Relaxed surfaces of OMg3H4 (R-3m)

Miller indices refer to the conventional cell with roughly a = 3.0 Å, c = 33.5 Å. A slab's termination, or an adsorbate's site, needn't be the most stable one. Unless it was free, the lattice is the bulk crystal's, which may come from another functional.

A (0001) slab (4 H, 3 Mg and 1 O atoms), relaxed in r2SCAN+rVV10 with the first 2 atoms held:
8
Lattice="2.9853 0 0 -1.4926 2.5853 0 0 0 22.9744" pbc="T T F"
Mg 0 0 10.527
H 1.493 0.862 11.457
H 0 0 7.159
Mg 1.493 0.862 8.089
O 0 1.724 9.308
H 0 1.724 13.98
Mg 0 0 14.906
H 1.493 0.862 15.833

A (0 1 -1 14) slab (24 H, 18 Mg and 6 O atoms), relaxed in r2SCAN+rVV10:
48
Lattice="2.9853 0 0 0 16.4348 0 0 0 23.9111" pbc="T T F"
H 0 6.19 7.111
H 0 1.845 7.409
Mg 1.493 7.483 7.392
H 0 15.795 7.396
Mg 1.493 0.752 7.644
O 0 8.813 7.613
H 0 11.455 7.656
Mg 1.493 10.331 7.849
H 1.493 4.249 8.918
Mg 0 5.506 9.037
H 1.493 13.836 9.173
Mg 0 15.072 9.196
O 1.493 6.949 9.368
H 1.493 16.381 9.375
Mg 0 8.461 9.689
H 1.493 9.699 9.76
H 0 2.338 10.643
Mg 1.493 3.604 10.769
H 0 11.983 10.99
O 0 5.054 11.095
Mg 1.493 13.251 11.051
H 0 14.51 11.094
Mg 1.493 6.52 11.418
H 0 7.778 11.524
H 1.493 0.419 12.387
Mg 0 1.677 12.493
O 1.493 3.143 12.816
H 1.493 10.122 12.817
Mg 0 11.381 12.86
H 1.493 12.649 12.921
Mg 0 4.593 13.142
H 1.493 5.859 13.268
H 0 14.933 14.151
Mg 1.493 16.171 14.222
O 0 1.248 14.543
H 0 8.251 14.537
Mg 1.493 9.56 14.716
H 0 10.796 14.738
Mg 1.493 2.691 14.875
H 0 3.949 14.994
Mg 0 14.301 16.062
Mg 0 7.445 16.267
H 1.493 13.177 16.255
O 1.493 15.819 16.298
Mg 0 0.715 16.519
H 1.493 6.352 16.502
H 1.493 8.837 16.515
H 1.493 2.007 16.8

A (0 1 -1 11) slab (24 H, 18 Mg and 6 O atoms), relaxed in r2SCAN+rVV10 with the first 24 atoms held:
48
Lattice="2.9853 0 0 1.4926 14.6425 0 0 0 27.317" pbc="T T F"
Mg 2.985 12.735 11.101
H 1.493 11.469 11.156
O 1.493 14.222 11.233
H 2.985 2.332 11.31
Mg 1.493 1.066 11.365
Mg 2.985 6.064 12.218
H 1.493 7.327 12.161
H 1.493 4.8 12.275
H 2.985 9.795 13.126
Mg 1.493 11.061 13.071
O 2.985 12.548 13.203
H 1.493 0.659 13.281
Mg 1.493 14.035 13.336
H 2.985 5.654 14.131
H 2.985 3.126 14.246
Mg 1.493 4.39 14.189
Mg 2.985 9.388 15.042
H 1.493 8.121 15.097
O 1.493 10.874 15.174
Mg 2.985 12.361 15.306
H 1.493 13.627 15.251
H 1.493 3.98 16.102
H 1.493 1.452 16.216
Mg 2.985 2.716 16.159
H 2.985 0.244 7.131
H 2.985 5.559 7.135
Mg 1.493 1.558 7.261
O 2.985 2.912 7.326
Mg 1.493 4.437 7.416
Mg 1.493 14.423 9.133
H 2.985 13.157 9.165
O 1.493 1.249 9.282
Mg 2.985 2.793 9.432
H 1.493 4.019 9.361
H 2.985 8.896 9.93
H 2.985 6.444 10.315
Mg 1.493 7.835 10.285
Mg 1.493 7.723 17.071
O 2.985 9.265 17.141
Mg 1.493 10.604 17.213
H 2.985 11.934 17.281
H 2.985 6.628 17.385
Mg 1.493 1.032 18.133
H 2.985 2.273 18.095
H 1.493 14.37 18.098
Mg 1.493 13.735 19.887
H 1.493 0.471 20.015
H 2.985 12.628 20.198

A (01-18) slab (20 H, 15 Mg and 5 O atoms), relaxed in r2SCAN+rVV10 with the first 16 atoms held:
40
Lattice="2.9853 0 0 0 13.1177 0 0 0 25.9009" pbc="T T F"
H 0 4.981 11.559
H 1.493 10.047 11.65
Mg 1.493 3.737 11.803
O 0 2.248 11.896
Mg 0 8.807 11.896
Mg 1.493 0.758 11.989
H 1.493 7.566 12.143
H 0 12.632 12.233
H 1.493 3.622 13.758
H 0 8.689 13.849
Mg 0 2.379 14.003
O 1.493 0.889 14.096
Mg 1.493 7.448 14.096
Mg 0 12.517 14.188
H 0 6.207 14.342
H 1.493 11.273 14.433
H 0 7.535 6.942
Mg 1.493 6.464 7.388
O 0 4.945 7.53
H 0 2.28 7.743
Mg 1.493 3.595 7.67
H 0 11.256 9.201
H 1.493 6.35 9.374
Mg 0 5.144 9.629
O 1.493 3.601 9.715
Mg 1.493 10.26 9.717
Mg 0 2.118 9.788
H 1.493 0.879 10.023
H 0 8.896 9.958
H 0 2.252 16.02
H 1.493 7.324 16.065
Mg 1.493 0.932 16.153
Mg 0 6.12 16.316
O 0 12.709 16.284
Mg 1.493 11.18 16.444
H 1.493 4.815 16.469
H 0 10.138 16.916
Mg 1.493 4.451 18.328
H 0 5.831 18.258
H 0 3.397 18.796
